Relaxed structures from a DFT study of these cases:
- methoxo(methyl)bis(methylcyclopentadienyl)hafnium adsorbed on a full inhibitor layer of acetylacetone (enol) (bound by Hacac → C5H7O2* + ½ H2; 2.5 per nm²) on bare Ru(0001)
- the reaction Hf(MeCp)2Me(OMe) → Hf(MeCp)2(OMe)* + Me* (Hf(MeCp)2Me(OMe) = methoxo(methyl)bis(methylcyclopentadienyl)hafnium) at a full inhibitor layer of acetylacetone (enol) (bound by Hacac → C5H7O2* + ½ H2; 2.5 per nm²) on bare Ru(0001)
- the reaction [C5H6O2]H* + Hf(MeCp)2Me(OMe) → [C5H6O2]Hf(MeCp)2(OMe)* + CH4 (Hf(MeCp)2Me(OMe) = methoxo(methyl)bis(methylcyclopentadienyl)hafnium) at a full inhibitor layer of acetylacetone (enol) (bound by Hacac → C5H7O2* + ½ H2; 2.5 per nm²) on bare Ru(0001)
- the reaction Hf(MeCp)2Me(OMe) → C14H19HfO* + H* (by C-H scission; Hf(MeCp)2Me(OMe) = methoxo(methyl)bis(methylcyclopentadienyl)hafnium) at a full inhibitor layer of acetylacetone (enol) (bound by Hacac → C5H7O2* + ½ H2; 2.5 per nm²) on bare Ru(0001)
- methoxo(methyl)bis(methylcyclopentadienyl)hafnium adsorbed on a full inhibitor layer of acetylacetone (enol) (bound by Hacac → C5H7O2* + ½ H2; 2.5 per nm²), less one molecule per cell, on bare Ru(0001)
- the reaction Hf(MeCp)2Me(OMe) → C14H19HfO* + H* (by C-H scission; Hf(MeCp)2Me(OMe) = methoxo(methyl)bis(methylcyclopentadienyl)hafnium) at a full inhibitor layer of acetylacetone (enol) (bound by Hacac → C5H7O2* + ½ H2; 2.5 per nm²), less one molecule per cell, on bare Ru(0001)
- the reaction [C5H6O2]H* + Hf(MeCp)2Me(OMe) → [C5H6O2]Hf(MeCp)2(OMe)* + CH4 (Hf(MeCp)2Me(OMe) = methoxo(methyl)bis(methylcyclopentadienyl)hafnium) at a full inhibitor layer of acetylacetone (enol) (bound by Hacac → C5H7O2* + ½ H2; 2.5 per nm²), less one molecule per cell, on bare Ru(0001)

They can include metastable forms and reference structures, such as a clean host or a free molecule. Learned potentials proposed many of the starting structures, and made any amorphous part.

A slab (C33H44HfO9Ru100), relaxed in r2SCAN+rVV10 with the first 50 atoms held:
187
Lattice="13.485 0 0 -6.7425 11.6784 0 0 0 30" pbc="T T F"
Ru 0 1.557 6
Ru 2.697 1.557 6
Ru 5.394 1.557 6
Ru 8.091 1.557 6
Ru 10.788 1.557 6
Ru -1.349 3.893 6
Ru 1.348 3.893 6
Ru 4.045 3.893 6
Ru 6.742 3.893 6
Ru 9.439 3.893 6
Ru -2.697 6.229 6
Ru 0 6.229 6
Ru 2.697 6.229 6
Ru 5.394 6.229 6
Ru 8.091 6.229 6
Ru -4.046 8.564 6
Ru -1.349 8.564 6
Ru 1.348 8.564 6
Ru 4.045 8.564 6
Ru 6.742 8.564 6
Ru -5.394 10.9 6
Ru -2.697 10.9 6
Ru 0 10.9 6
Ru 2.697 10.9 6
Ru 5.394 10.9 6
Ru 1.348 0.779 8.126
Ru 4.045 0.779 8.126
Ru 6.742 0.779 8.126
Ru 9.439 0.779 8.126
Ru 12.136 0.779 8.126
Ru 0 3.114 8.126
Ru 2.697 3.114 8.126
Ru 5.394 3.114 8.126
Ru 8.091 3.114 8.126
Ru 10.788 3.114 8.126
Ru -1.349 5.45 8.126
Ru 1.348 5.45 8.126
Ru 4.045 5.45 8.126
Ru 6.742 5.45 8.126
Ru 9.439 5.45 8.126
Ru -2.697 7.786 8.126
Ru 0 7.786 8.126
Ru 2.697 7.786 8.126
Ru 5.394 7.786 8.126
Ru 8.091 7.786 8.126
Ru -4.046 10.121 8.126
Ru -1.349 10.121 8.126
Ru 1.348 10.121 8.126
Ru 4.045 10.121 8.126
Ru 6.742 10.121 8.126
Ru -1.344 3.892 10.245
Ru 1.354 3.892 10.241
Ru 0.002 6.227 10.246
Ru 2.711 6.229 10.241
Ru 5.396 6.231 10.237
Ru 8.091 6.232 10.243
Ru -1.354 8.569 10.25
Ru 0.01 10.907 10.244
Ru 2.708 10.901 10.226
Ru -0.003 1.547 10.255
Ru 8.099 1.549 10.261
Ru 10.787 1.546 10.253
Ru 2.692 1.552 10.269
Ru 5.391 1.559 10.26
Ru 4.042 3.906 10.262
Ru 6.751 3.899 10.258
Ru 9.436 3.893 10.253
Ru -2.711 6.226 10.251
Ru -4.05 8.553 10.253
Ru 1.367 8.562 10.26
Ru 4.034 8.551 10.261
Ru 6.74 8.561 10.259
Ru -5.399 10.902 10.254
Ru -2.705 10.911 10.259
Ru 5.379 10.904 10.251
Ru 1.331 0.784 12.332
Ru 4.026 0.812 12.338
Ru 6.706 0.76 12.296
Ru 12.136 0.76 12.285
Ru -0.014 3.09 12.269
Ru 2.694 3.128 12.282
Ru 5.409 3.121 12.28
Ru 8.095 3.112 12.319
Ru 10.838 3.099 12.27
Ru -1.33 5.433 12.266
Ru 1.271 5.44 12.34
Ru 9.472 5.413 12.344
Ru 6.739 5.451 12.277
Ru -2.659 7.768 12.299
Ru -0.015 7.797 12.253
Ru 5.365 7.771 12.283
Ru -4.038 10.1 12.289
Ru -1.355 10.119 12.261
Ru 1.317 10.087 12.33
Ru 4.055 10.101 12.285
Ru 6.681 10.124 12.294
Ru 2.697 7.767 12.365
Ru 8.043 7.806 12.404
Ru 9.496 0.806 12.455
Ru 4.142 5.412 12.458
O 6.792 0.592 14.393
H 5.077 3.128 14.439
C 3.159 5.006 14.355
C 2.098 6.021 14.375
O 2.414 7.31 14.372
O -2.814 7.666 14.423
C 8.126 8.887 14.394
H 6.572 10.456 14.363
C 1.077 11.42 14.444
C 9.146 0.306 14.55
O 1.452 0.842 14.453
C 3.825 0.825 14.529
C 9.395 1.709 14.455
O 8.286 2.598 14.514
H 2.796 3.968 14.472
C 9.788 5.458 14.509
C 0.742 5.592 14.501
C -3.885 6.866 14.455
C 8.29 7.478 14.53
O -4.21 9.693 14.46
C 0.843 10.016 14.476
H -2.842 11.411 14.453
H 7.495 1.964 14.577
H 11.056 3.124 14.619
H -3.448 9 14.55
H -0.178 9.729 14.737
H -2.702 5.17 14.838
C 4.523 5.221 14.751
H 0.017 6.358 14.774
H 0.545 4.609 14.92
H 8.989 4.855 14.93
H 7.461 6.896 14.914
H 1.608 9.371 14.895
H 3.185 11.353 14.949
H 6.416 4.2 14.956
C 6.931 9.577 14.953
C 2.542 1.153 15.083
H 4.664 1.196 15.108
C 10.597 2.274 15.144
C 5.35 4 15.064
H 6.108 8.877 15.071
H 11.363 1.507 15.232
H 0.336 1.393 15.371
H 3.958 9.232 15.412
O 4.87 6.272 15.534
H 7.183 10.019 15.926
H 10.318 2.625 16.145
H 5.169 3.687 16.106
O 0.039 1.822 16.239
C 2.394 1.8 16.354
C 4.069 9.587 16.448
H 4.548 10.576 16.431
H 7.566 5.381 16.467
H 2.67 4.679 16.736
H 1.835 7.235 16.657
H 3.281 2.018 16.933
C 1.164 2.087 16.889
H 3.062 9.704 16.863
H 7.771 7.992 17.067
O 4.852 8.708 17.205
C 7.252 5.852 17.384
C 2.788 5.41 17.521
C 2.331 6.754 17.487
Hf 4.882 6.771 17.487
C 7.365 7.22 17.703
H 0.464 3.678 18.102
C 0.942 2.702 18.221
H 6.413 4.143 18.536
C 6.632 5.198 18.471
H 1.583 9.204 18.495
C 2.663 7.368 18.715
H 0.259 2.077 18.8
H 1.872 2.836 18.766
C 3.426 5.197 18.759
C 6.835 7.426 19.004
H 3.883 4.279 19.096
H 6.478 9.531 19.063
C 2.321 8.753 19.158
H 3.2 9.401 19.178
C 6.394 6.17 19.474
C 3.367 6.415 19.487
C 6.785 8.727 19.734
H 7.768 8.981 20.14
H 1.899 8.732 20.165
H 5.951 5.985 20.44
H 3.738 6.58 20.487
H 6.081 8.689 20.567

A slab (C29H41HfO7Ru100), relaxed in r2SCAN+rVV10 with the first 50 atoms held:
178
Lattice="13.485 0 0 -6.7425 11.6784 0 0 0 27.5" pbc="T T F"
Ru 0 1.557 6
Ru 2.697 1.557 6
Ru 5.394 1.557 6
Ru 8.091 1.557 6
Ru 10.788 1.557 6
Ru -1.349 3.893 6
Ru 1.348 3.893 6
Ru 4.045 3.893 6
Ru 6.742 3.893 6
Ru 9.439 3.893 6
Ru -2.697 6.229 6
Ru 0 6.229 6
Ru 2.697 6.229 6
Ru 5.394 6.229 6
Ru 8.091 6.229 6
Ru -4.046 8.564 6
Ru -1.349 8.564 6
Ru 1.348 8.564 6
Ru 4.045 8.564 6
Ru 6.742 8.564 6
Ru -5.394 10.9 6
Ru -2.697 10.9 6
Ru 0 10.9 6
Ru 2.697 10.9 6
Ru 5.394 10.9 6
Ru 1.348 0.779 8.126
Ru 4.045 0.779 8.126
Ru 6.742 0.779 8.126
Ru 9.439 0.779 8.126
Ru 12.136 0.779 8.126
Ru 0 3.114 8.126
Ru 2.697 3.114 8.126
Ru 5.394 3.114 8.126
Ru 8.091 3.114 8.126
Ru 10.788 3.114 8.126
Ru -1.349 5.45 8.126
Ru 1.348 5.45 8.126
Ru 4.045 5.45 8.126
Ru 6.742 5.45 8.126
Ru 9.439 5.45 8.126
Ru -2.697 7.786 8.126
Ru 0 7.786 8.126
Ru 2.697 7.786 8.126
Ru 5.394 7.786 8.126
Ru 8.091 7.786 8.126
Ru -4.046 10.121 8.126
Ru -1.349 10.121 8.126
Ru 1.348 10.121 8.126
Ru 4.045 10.121 8.126
Ru 6.742 10.121 8.126
Ru -1.344 3.894 10.247
Ru 1.358 3.897 10.242
Ru 4.043 3.893 10.241
Ru 2.706 6.221 10.244
Ru 5.398 6.227 10.236
Ru -1.353 8.57 10.247
Ru 1.35 8.574 10.243
Ru 0.009 10.914 10.241
Ru 2.715 10.906 10.225
Ru 0.005 1.551 10.26
Ru 2.692 1.556 10.259
Ru 5.391 1.561 10.263
Ru 8.099 1.55 10.264
Ru 10.788 1.553 10.254
Ru 6.745 3.89 10.256
Ru 9.439 3.897 10.256
Ru -2.709 6.228 10.251
Ru 0.008 6.218 10.257
Ru 8.093 6.238 10.256
Ru -4.052 8.558 10.254
Ru 4.045 8.56 10.269
Ru 6.743 8.566 10.277
Ru -5.397 10.903 10.253
Ru -2.703 10.905 10.256
Ru 5.384 10.906 10.258
Ru 1.323 0.818 12.305
Ru 4.027 0.812 12.321
Ru 6.702 0.777 12.3
Ru 12.162 0.78 12.292
Ru 0.009 3.093 12.286
Ru 2.694 3.102 12.275
Ru 5.382 3.109 12.27
Ru 8.089 3.111 12.322
Ru 10.841 3.108 12.277
Ru -1.331 5.432 12.271
Ru 6.748 5.422 12.274
Ru -2.655 7.777 12.299
Ru -0.016 7.791 12.251
Ru 2.674 7.813 12.295
Ru 5.372 7.772 12.32
Ru -4.036 10.124 12.292
Ru -1.349 10.122 12.258
Ru 1.313 10.101 12.314
Ru 4.063 10.133 12.287
Ru 6.694 10.151 12.319
Ru 4.094 5.381 12.432
Ru 9.478 5.423 12.353
Ru 1.301 5.463 12.368
Ru 8.061 7.811 12.412
Ru 9.502 0.809 12.467
O 6.795 0.624 14.413
C 4.805 5.838 14.425
C 2.321 6.282 14.442
O 2.588 7.591 14.396
O -2.801 7.719 14.423
C 8.148 8.97 14.414
O -4.173 9.753 14.449
H 6.55 10.51 14.369
C 1.084 11.455 14.444
H 4.291 0.024 14.52
C 9.413 1.733 14.458
O 8.304 2.625 14.517
H 6.865 5.109 14.541
C 3.454 5.381 14.51
C 9.78 5.521 14.525
C 0.983 5.819 14.538
C -3.884 6.933 14.462
O 5.046 7.238 14.511
H -3.42 9.041 14.527
C 0.854 10.051 14.456
C 9.158 0.331 14.564
H 7.511 1.994 14.577
H 11.037 3.18 14.636
H 4.1 7.621 14.578
C 8.302 7.564 14.558
H 1.6 0.281 14.71
H -0.166 9.762 14.71
H -2.705 5.238 14.847
H 0.242 6.571 14.805
H 3.274 4.384 14.894
H 1.612 9.411 14.893
C 3.747 0.827 15.019
H 0.825 4.846 14.987
H 8.989 4.932 14.982
H 7.488 7.01 15
C 6.977 9.689 15.002
H 3.185 11.37 14.985
C 2.335 0.961 15.125
H 5.624 3.99 15.087
C 5.898 5.044 15.07
H 11.402 1.557 15.208
C 10.613 2.307 15.15
H 6.175 8.995 15.231
H 0.111 2.78 15.432
C 4.331 1.852 15.806
H 5.39 1.995 15.949
H -1.894 9.664 15.918
H 7.312 10.216 15.904
C 2.041 2.052 15.969
H 6.068 5.395 16.097
H 10.332 2.632 16.16
C 0.671 2.511 16.337
C 3.284 2.59 16.4
H 0.116 1.713 16.838
C -1.979 10.048 16.922
H 0.702 3.377 16.999
H -0.424 11.64 16.979
H 3.399 3.423 17.078
H -4.656 8.659 17.139
H -3.294 7.552 17.254
Hf 3.218 0.26 17.409
C -1.185 11.075 17.497
C -3.791 8.388 17.75
O -5.337 11.268 17.675
C -2.842 9.53 17.921
H 6.601 9.993 18.136
C 7.333 10.648 18.625
H -4.162 8.04 18.715
C -1.59 11.231 18.836
H 2.188 2.297 19.05
C -2.617 10.283 19.093
C 3.061 1.646 19.175
H 6.783 11.402 19.199
H -5.573 10.041 19.332
H 3.925 2.294 19.354
H 5.542 0.266 19.544
H -3.139 10.157 20.031
H 2.905 1.062 20.088

A slab (C29H41HfO7Ru100), relaxed in r2SCAN+rVV10 with the first 50 atoms held:
178
Lattice="13.485 0 0 -6.7425 11.6784 0 0 0 27.5" pbc="T T F"
Ru 0 1.557 6
Ru 2.697 1.557 6
Ru 5.394 1.557 6
Ru 8.091 1.557 6
Ru 10.788 1.557 6
Ru -1.349 3.893 6
Ru 1.348 3.893 6
Ru 4.045 3.893 6
Ru 6.742 3.893 6
Ru 9.439 3.893 6
Ru -2.697 6.229 6
Ru 0 6.229 6
Ru 2.697 6.229 6
Ru 5.394 6.229 6
Ru 8.091 6.229 6
Ru -4.046 8.564 6
Ru -1.349 8.564 6
Ru 1.348 8.564 6
Ru 4.045 8.564 6
Ru 6.742 8.564 6
Ru -5.394 10.9 6
Ru -2.697 10.9 6
Ru 0 10.9 6
Ru 2.697 10.9 6
Ru 5.394 10.9 6
Ru 1.348 0.779 8.126
Ru 4.045 0.779 8.126
Ru 6.742 0.779 8.126
Ru 9.439 0.779 8.126
Ru 12.136 0.779 8.126
Ru 0 3.114 8.126
Ru 2.697 3.114 8.126
Ru 5.394 3.114 8.126
Ru 8.091 3.114 8.126
Ru 10.788 3.114 8.126
Ru -1.349 5.45 8.126
Ru 1.348 5.45 8.126
Ru 4.045 5.45 8.126
Ru 6.742 5.45 8.126
Ru 9.439 5.45 8.126
Ru -2.697 7.786 8.126
Ru 0 7.786 8.126
Ru 2.697 7.786 8.126
Ru 5.394 7.786 8.126
Ru 8.091 7.786 8.126
Ru -4.046 10.121 8.126
Ru -1.349 10.121 8.126
Ru 1.348 10.121 8.126
Ru 4.045 10.121 8.126
Ru 6.742 10.121 8.126
Ru -1.344 3.894 10.246
Ru 1.357 3.897 10.242
Ru 4.043 3.893 10.241
Ru 2.706 6.221 10.244
Ru 5.397 6.227 10.236
Ru -1.353 8.57 10.247
Ru 1.35 8.574 10.243
Ru 0.009 10.914 10.241
Ru 2.715 10.905 10.225
Ru 0.005 1.551 10.26
Ru 2.692 1.557 10.259
Ru 5.391 1.561 10.262
Ru 8.099 1.55 10.264
Ru 10.788 1.553 10.254
Ru 6.745 3.89 10.256
Ru 9.439 3.897 10.256
Ru -2.709 6.228 10.251
Ru 0.007 6.218 10.257
Ru 8.093 6.238 10.256
Ru -4.052 8.558 10.254
Ru 4.045 8.56 10.269
Ru 6.743 8.566 10.277
Ru -5.397 10.903 10.253
Ru -2.704 10.904 10.256
Ru 5.383 10.906 10.257
Ru 1.323 0.818 12.306
Ru 4.027 0.812 12.322
Ru 6.702 0.777 12.299
Ru 12.161 0.78 12.292
Ru 0.008 3.093 12.286
Ru 2.693 3.102 12.275
Ru 5.382 3.109 12.269
Ru 8.089 3.11 12.321
Ru 10.841 3.108 12.276
Ru -1.331 5.432 12.271
Ru 6.748 5.422 12.274
Ru -2.656 7.777 12.299
Ru -0.016 7.791 12.251
Ru 2.674 7.812 12.295
Ru 5.372 7.771 12.32
Ru -4.036 10.123 12.292
Ru -1.348 10.121 12.258
Ru 1.313 10.101 12.314
Ru 4.063 10.132 12.287
Ru 6.694 10.15 12.319
Ru 4.094 5.381 12.433
Ru 9.478 5.422 12.353
Ru 1.301 5.463 12.369
Ru 8.061 7.811 12.412
Ru 9.502 0.809 12.467
O 6.795 0.623 14.412
C 4.805 5.838 14.427
C 2.322 6.282 14.443
O 2.589 7.59 14.397
O -2.804 7.721 14.423
C 8.145 8.971 14.411
H 6.545 10.511 14.364
C 1.083 11.454 14.443
H 4.293 0.017 14.509
C 9.413 1.732 14.459
O 8.303 2.624 14.517
H 6.865 5.106 14.541
C 3.455 5.38 14.512
C 9.777 5.521 14.526
C 0.984 5.818 14.539
C -3.887 6.934 14.462
O 5.046 7.237 14.511
H -3.422 9.039 14.527
O -4.175 9.753 14.451
C 0.853 10.05 14.456
C 9.157 0.33 14.564
H 7.51 1.994 14.577
H 11.035 3.181 14.638
H 4.101 7.621 14.579
C 8.299 7.564 14.557
H 1.6 0.271 14.686
H -0.167 9.761 14.709
H -2.707 5.24 14.849
H 0.242 6.57 14.806
H 3.274 4.384 14.897
H 1.611 9.41 14.893
C 3.746 0.819 15.005
H 0.826 4.845 14.988
H 8.987 4.933 14.982
H 7.484 7.011 14.999
C 6.973 9.689 14.996
H 3.184 11.369 14.984
C 2.333 0.951 15.108
H 5.624 3.99 15.091
C 5.899 5.044 15.072
H 11.402 1.556 15.206
C 10.612 2.305 15.151
H 6.17 8.995 15.224
H 0.115 2.788 15.412
C 4.326 1.843 15.797
H 5.384 1.986 15.945
H -1.89 9.639 15.913
H 7.305 10.217 15.899
C 2.035 2.039 15.955
H 6.07 5.397 16.098
H 10.332 2.628 16.162
C 0.663 2.495 16.317
C 3.276 2.577 16.391
H 0.098 1.688 16.791
C -1.979 10.03 16.915
H 0.689 3.345 17
H -0.425 11.623 16.968
H 3.387 3.408 17.071
H -4.649 8.628 17.128
H -3.283 7.528 17.267
Hf 3.207 0.239 17.391
C -1.188 11.062 17.486
C -3.788 8.368 17.749
O -5.347 11.25 17.664
C -2.844 9.515 17.914
H 6.594 9.968 18.117
C 7.324 10.622 18.61
H -4.165 8.032 18.715
C -1.598 11.225 18.823
H 2.174 2.275 19.032
C -2.624 10.276 19.082
C 3.05 1.628 19.156
H 6.771 11.373 19.186
H 3.912 2.279 19.328
H -5.582 10.014 19.315
H 5.531 0.264 19.529
H -3.149 10.155 20.019
H 2.9 1.047 20.072

A slab (C29H41HfO7Ru100), relaxed in r2SCAN+rVV10 with the first 50 atoms held:
178
Lattice="13.485 0 0 -6.7425 11.6784 0 0 0 27.5" pbc="T T F"
Ru 0 1.557 6
Ru 2.697 1.557 6
Ru 5.394 1.557 6
Ru 8.091 1.557 6
Ru 10.788 1.557 6
Ru -1.349 3.893 6
Ru 1.348 3.893 6
Ru 4.045 3.893 6
Ru 6.742 3.893 6
Ru 9.439 3.893 6
Ru -2.697 6.229 6
Ru 0 6.229 6
Ru 2.697 6.229 6
Ru 5.394 6.229 6
Ru 8.091 6.229 6
Ru -4.046 8.564 6
Ru -1.349 8.564 6
Ru 1.348 8.564 6
Ru 4.045 8.564 6
Ru 6.742 8.564 6
Ru -5.394 10.9 6
Ru -2.697 10.9 6
Ru 0 10.9 6
Ru 2.697 10.9 6
Ru 5.394 10.9 6
Ru 1.348 0.779 8.126
Ru 4.045 0.779 8.126
Ru 6.742 0.779 8.126
Ru 9.439 0.779 8.126
Ru 12.136 0.779 8.126
Ru 0 3.114 8.126
Ru 2.697 3.114 8.126
Ru 5.394 3.114 8.126
Ru 8.091 3.114 8.126
Ru 10.788 3.114 8.126
Ru -1.349 5.45 8.126
Ru 1.348 5.45 8.126
Ru 4.045 5.45 8.126
Ru 6.742 5.45 8.126
Ru 9.439 5.45 8.126
Ru -2.697 7.786 8.126
Ru 0 7.786 8.126
Ru 2.697 7.786 8.126
Ru 5.394 7.786 8.126
Ru 8.091 7.786 8.126
Ru -4.046 10.121 8.126
Ru -1.349 10.121 8.126
Ru 1.348 10.121 8.126
Ru 4.045 10.121 8.126
Ru 6.742 10.121 8.126
Ru 5.395 1.568 10.242
Ru -2.709 6.229 10.246
Ru 2.708 6.222 10.241
Ru 5.399 6.225 10.235
Ru -1.351 8.569 10.245
Ru 1.35 8.578 10.242
Ru -5.395 10.895 10.244
Ru 0.012 10.91 10.231
Ru 2.709 10.904 10.22
Ru 0.004 1.549 10.257
Ru 2.679 1.553 10.263
Ru 8.102 1.552 10.254
Ru 10.785 1.553 10.251
Ru -1.344 3.892 10.263
Ru 1.359 3.895 10.251
Ru 4.034 3.897 10.259
Ru 6.741 3.895 10.254
Ru 9.439 3.895 10.254
Ru 0.008 6.217 10.252
Ru 8.089 6.237 10.252
Ru -4.053 8.558 10.262
Ru 4.05 8.56 10.261
Ru 6.751 8.567 10.274
Ru -2.713 10.902 10.259
Ru 5.39 10.912 10.255
Ru 4.057 0.796 12.285
Ru 6.7 0.779 12.27
Ru 12.13 0.757 12.29
Ru -0.011 3.114 12.311
Ru 2.71 3.094 12.308
Ru 5.396 3.125 12.258
Ru 8.078 3.11 12.317
Ru 10.82 3.101 12.269
Ru -1.339 5.44 12.266
Ru 6.747 5.43 12.275
Ru 9.486 5.411 12.345
Ru 1.311 5.5 12.335
Ru -2.652 7.774 12.285
Ru -0.006 7.771 12.253
Ru 2.694 7.838 12.281
Ru 5.399 7.783 12.317
Ru -4.004 10.094 12.339
Ru -1.352 10.128 12.253
Ru 1.293 10.108 12.312
Ru 4.082 10.142 12.279
Ru 6.65 10.123 12.312
Ru 1.329 0.87 12.417
Ru 4.095 5.399 12.445
Ru 8.071 7.818 12.441
Ru 9.488 0.803 12.472
H -5.453 11.021 13.194
H 3.918 0.412 14.305
C 1.523 1.772 14.318
O 6.713 0.62 14.367
C 4.781 5.867 14.444
C 0.948 6.133 14.418
C 2.332 6.483 14.411
O -2.69 7.624 14.405
O 2.684 7.766 14.392
C 0.699 10.036 14.43
C 0.978 11.43 14.424
C 9.307 1.699 14.45
H 4.816 1.985 14.505
O 8.21 2.605 14.498
C 9.894 5.425 14.507
C 3.399 5.509 14.499
C -3.766 6.833 14.455
O 5.106 7.252 14.503
C 8.25 8.854 14.492
O -4.077 9.654 14.488
C 9.055 0.294 14.555
H 7.411 1.981 14.558
H 0.274 6.968 14.642
C 8.417 7.449 14.569
H 4.188 7.696 14.575
H -3.315 8.969 14.555
H 10.908 3.143 14.653
H 6.778 5.011 14.677
H -0.344 9.795 14.662
H -0.553 2.489 14.763
H -2.582 5.137 14.799
H 6.868 10.493 14.815
C 4.033 1.342 14.919
H 3.137 4.535 14.885
H 0.664 5.202 14.893
H 1.424 9.364 14.878
C 0.497 2.509 15.019
H 9.108 4.834 14.968
H 7.615 6.873 15.009
H 3.072 11.335 14.994
C 2.726 2.028 15.079
H 11.256 1.518 15.249
C 10.48 2.274 15.166
H 5.454 3.995 15.221
C 5.795 5.03 15.169
C 7.137 9.517 15.234
H 6.26 8.879 15.269
H 4.421 0.945 15.862
C 2.444 2.961 16.115
C 1.064 3.266 16.074
H 10.167 2.601 16.165
H 5.935 5.413 16.189
H 7.504 9.703 16.245
H 5.271 11.583 16.317
H 0.543 3.944 16.737
H -2.575 10.077 16.69
H 3.168 3.382 16.794
O -4.247 11.238 16.942
Hf 1.304 1.044 17.12
C 12.466 0.231 17.242
H 11.99 2.411 17.348
H -4.007 9.222 17.286
C -3.453 10.169 17.339
C 12.434 1.538 17.795
H 6.583 10.018 18.055
C 6.407 11.077 18.165
H 3.665 1.896 18.363
H -3.107 10.309 18.37
C 2.64 1.854 18.748
C -0.348 1.507 19.014
H 2.379 2.86 19.095
C 0.087 0.176 19.258
H 2.659 1.202 19.624
H -0.162 2.349 19.664
H -5.11 10.714 20.23
C -5.963 11.349 20.479
H 1.137 0.49 21.101
H 6.834 10.75 21.082

A slab (C29H41HfO7Ru100), relaxed in r2SCAN+rVV10 with the first 50 atoms held:
178
Lattice="13.485 0 0 -6.7425 11.6784 0 0 0 27.5" pbc="T T F"
Ru 0 1.557 6
Ru 2.697 1.557 6
Ru 5.394 1.557 6
Ru 8.091 1.557 6
Ru 10.788 1.557 6
Ru -1.349 3.893 6
Ru 1.348 3.893 6
Ru 4.045 3.893 6
Ru 6.742 3.893 6
Ru 9.439 3.893 6
Ru -2.697 6.229 6
Ru 0 6.229 6
Ru 2.697 6.229 6
Ru 5.394 6.229 6
Ru 8.091 6.229 6
Ru -4.046 8.564 6
Ru -1.349 8.564 6
Ru 1.348 8.564 6
Ru 4.045 8.564 6
Ru 6.742 8.564 6
Ru -5.394 10.9 6
Ru -2.697 10.9 6
Ru 0 10.9 6
Ru 2.697 10.9 6
Ru 5.394 10.9 6
Ru 1.348 0.779 8.126
Ru 4.045 0.779 8.126
Ru 6.742 0.779 8.126
Ru 9.439 0.779 8.126
Ru 12.136 0.779 8.126
Ru 0 3.114 8.126
Ru 2.697 3.114 8.126
Ru 5.394 3.114 8.126
Ru 8.091 3.114 8.126
Ru 10.788 3.114 8.126
Ru -1.349 5.45 8.126
Ru 1.348 5.45 8.126
Ru 4.045 5.45 8.126
Ru 6.742 5.45 8.126
Ru 9.439 5.45 8.126
Ru -2.697 7.786 8.126
Ru 0 7.786 8.126
Ru 2.697 7.786 8.126
Ru 5.394 7.786 8.126
Ru 8.091 7.786 8.126
Ru -4.046 10.121 8.126
Ru -1.349 10.121 8.126
Ru 1.348 10.121 8.126
Ru 4.045 10.121 8.126
Ru 6.742 10.121 8.126
Ru 5.394 1.571 10.242
Ru -2.707 6.229 10.249
Ru 2.707 6.221 10.242
Ru 5.398 6.224 10.237
Ru -1.35 8.569 10.248
Ru 1.35 8.577 10.24
Ru -5.396 10.901 10.236
Ru 0.01 10.911 10.231
Ru 2.707 10.907 10.22
Ru 2.676 1.55 10.263
Ru 0.009 1.551 10.261
Ru 8.1 1.554 10.257
Ru 10.782 1.559 10.252
Ru -1.343 3.891 10.266
Ru 1.357 3.894 10.255
Ru 4.034 3.897 10.262
Ru 6.74 3.897 10.254
Ru 9.439 3.899 10.255
Ru 0.009 6.216 10.253
Ru 8.091 6.238 10.253
Ru -4.049 8.556 10.254
Ru 4.046 8.559 10.257
Ru 6.749 8.567 10.268
Ru -2.706 10.902 10.255
Ru 5.387 10.909 10.261
Ru 4.049 0.794 12.283
Ru 6.695 0.783 12.27
Ru 12.135 0.769 12.308
Ru -0.004 3.105 12.318
Ru 2.706 3.087 12.309
Ru 5.395 3.127 12.258
Ru 8.074 3.12 12.316
Ru 10.82 3.105 12.274
Ru -1.336 5.439 12.27
Ru 6.749 5.434 12.276
Ru 9.48 5.424 12.348
Ru 1.311 5.497 12.34
Ru -2.651 7.776 12.289
Ru -0.006 7.773 12.253
Ru 2.694 7.839 12.279
Ru 5.394 7.774 12.31
Ru -4.037 10.129 12.294
Ru -1.345 10.131 12.255
Ru 1.297 10.107 12.307
Ru 4.065 10.132 12.299
Ru 6.711 10.147 12.297
Ru 1.34 0.804 12.384
Ru 8.071 7.834 12.419
Ru 9.464 0.824 12.46
Ru 4.095 5.399 12.453
H 5.273 10.977 13.418
H 3.946 0.42 14.291
C 1.503 1.691 14.294
O 6.702 0.626 14.369
C 9.285 1.736 14.447
C 4.802 5.892 14.444
C 0.967 6.112 14.428
C 2.347 6.477 14.416
O -2.72 7.689 14.406
O 2.684 7.764 14.389
C 8.232 8.959 14.433
O -4.089 9.751 14.43
C 0.718 10.051 14.429
C 0.979 11.45 14.424
O 8.179 2.63 14.493
C 3.426 5.516 14.512
C 9.835 5.499 14.513
C -3.807 6.914 14.452
O 5.113 7.282 14.497
C 8.385 7.55 14.549
H -3.334 9.063 14.516
C 9.048 0.331 14.552
H 4.807 2.002 14.56
H 7.386 1.998 14.552
H 10.887 3.189 14.635
H 4.191 7.714 14.571
H -0.592 2.365 14.715
H 6.813 5.064 14.655
H 0.285 6.939 14.655
H -0.321 9.796 14.667
H -2.65 5.204 14.826
H 7.03 10.686 14.845
C 4.019 1.339 14.928
H 3.178 4.541 14.902
H 0.696 5.177 14.904
H 1.453 9.39 14.875
C 0.455 2.425 14.972
H 9.038 4.926 14.979
H 7.572 6.999 15.003
H 3.077 11.378 14.978
C 2.695 2.001 15.054
H 6.198 9.123 15.107
C 10.451 2.329 15.16
H 5.51 4.03 15.215
C 5.834 5.07 15.158
C 7.143 9.652 15.183
H 11.222 1.574 15.273
H 4.373 0.924 15.877
C 0.995 3.214 16.018
H 10.125 2.68 16.147
C 2.382 2.943 16.073
H 5.983 5.456 16.175
H 7.457 9.687 16.228
H 5.229 11.591 16.302
H 0.455 3.892 16.665
H -2.582 10.1 16.693
H 3.09 3.39 16.753
O -4.265 11.236 16.976
Hf 1.266 1.028 17.123
C 12.422 0.227 17.232
H -4.029 9.201 17.179
C -3.481 10.143 17.319
H 11.954 2.408 17.358
C 12.396 1.529 17.797
H 6.532 10.003 18.027
C 6.361 11.062 18.147
H 3.601 1.935 18.371
H -3.168 10.206 18.368
C 2.57 1.905 18.74
C -0.386 1.484 19.016
H 2.299 2.923 19.038
C 0.044 0.151 19.246
H 2.576 1.291 19.643
H -0.197 2.32 19.673
H -5.173 10.649 20.2
C -6.002 11.309 20.46
H 1.131 0.442 21.072
H 6.788 10.734 21.077
